Relaxed crystal structures

CaBePN3 (Cc), relaxed in r2SCAN:
{"group": "Cc", "cell": {"a": 9.339, "b": 5.384, "c": 4.812, "beta": 89.39}, "sites": [["Ca", "4a", 0.998, 0.3042, 0.49], ["Be", "4a", 0.8233, 0.1441, 0.0214], ["P", "4a", 0.1787, 0.1588, 0.003], ["N", "4a", 0.2267, 0.1114, 0.3404], ["N", "4a", 0.7768, 0.1289, 0.3675], ["N", "4a", 0.0097, 0.2164, -0.0112]]}

CaBePN3 (Pna21), relaxed in r2SCAN:
{"group": "Pna2_1", "cell": {"a": 5.31, "b": 9.257, "c": 4.85}, "sites": [["Ca", "4a", 0.3103, 0.0301, 0.49], ["Be", "4a", 0.1715, 0.8324, -0.0039], ["P", "4a", 0.1272, 0.1851, 0.0213], ["N", "4a", 0.0904, 0.2397, 0.3375], ["N", "4a", 0.1537, 0.7878, 0.3577], ["N", "4a", 0.2134, 0.0194, 0.9851]]}

Ca3P3N7 (P2/c), relaxed in r2SCAN:
{"group": "P2/c", "cell": {"a": 6.635, "b": 7.14, "c": 7.005, "beta": 104.67}, "sites": [["Ca", "4g", 0.2672, 0.4011, 0.565], ["Ca", "2f", 0.5, 0.0277, 0.25], ["P", "2e", 0, 0.1419, 0.25], ["P", "4g", 0.1803, 0.2102, 0.9246], ["N", "2e", 0, 0.6955, 0.25], ["N", "4g", 0.1808, 0.9804, 0.9024], ["N", "4g", 0.1209, 0.2805, 0.1316], ["N", "4g", 0.4031, 0.2886, 0.9272]]}

Ca3P3N7 (C2221), relaxed in r2SCAN:
{"group": "C222_1", "cell": {"a": 19.396, "b": 6.555, "c": 5.106}, "sites": [["Ca", "4b", 0, 0.6338, 0.25], ["Ca", "8c", 0.1937, 0.8256, 0.2491], ["P", "4b", 0, 0.1251, 0.25], ["P", "8c", 0.1341, 0.3573, 0.2612], ["N", "4a", 0.0326, 0, 0], ["N", "4a", 0.3361, 0, 0], ["N", "4a", 0.6081, 0, 0], ["N", "8c", 0.0592, 0.2731, 0.375], ["N", "8c", 0.1905, 0.1882, 0.2113]]}

Ca3P3N7 (Cc), relaxed in r2SCAN:
{"group": "Cc", "cell": {"a": 13.719, "b": 6.899, "c": 7.188, "beta": 108.36}, "sites": [["Ca", "4a", 0.132, 0.3951, 0.567], ["Ca", "4a", 0.8512, 0.334, 0.9418], ["Ca", "4a", 0.2011, 0.0991, 0.9891], ["P", "4a", -0.0305, 0.1404, 0.7511], ["P", "4a", 0.0622, 0.2097, 0.18], ["P", "4a", 0.8853, 0.2245, 0.3456], ["N", "4a", -0.0188, 0.6929, 0.7742], ["N", "4a", 0.0598, 0.9713, 0.1921], ["N", "4a", 0.8847, 0.9898, 0.3094], ["N", "4a", 0.0315, 0.2769, 0.9429], ["N", "4a", 0.9073, 0.2898, 0.5779], ["N", "4a", 0.1762, 0.2864, 0.2789], ["N", "4a", 0.7809, 0.3364, 0.2288]]}
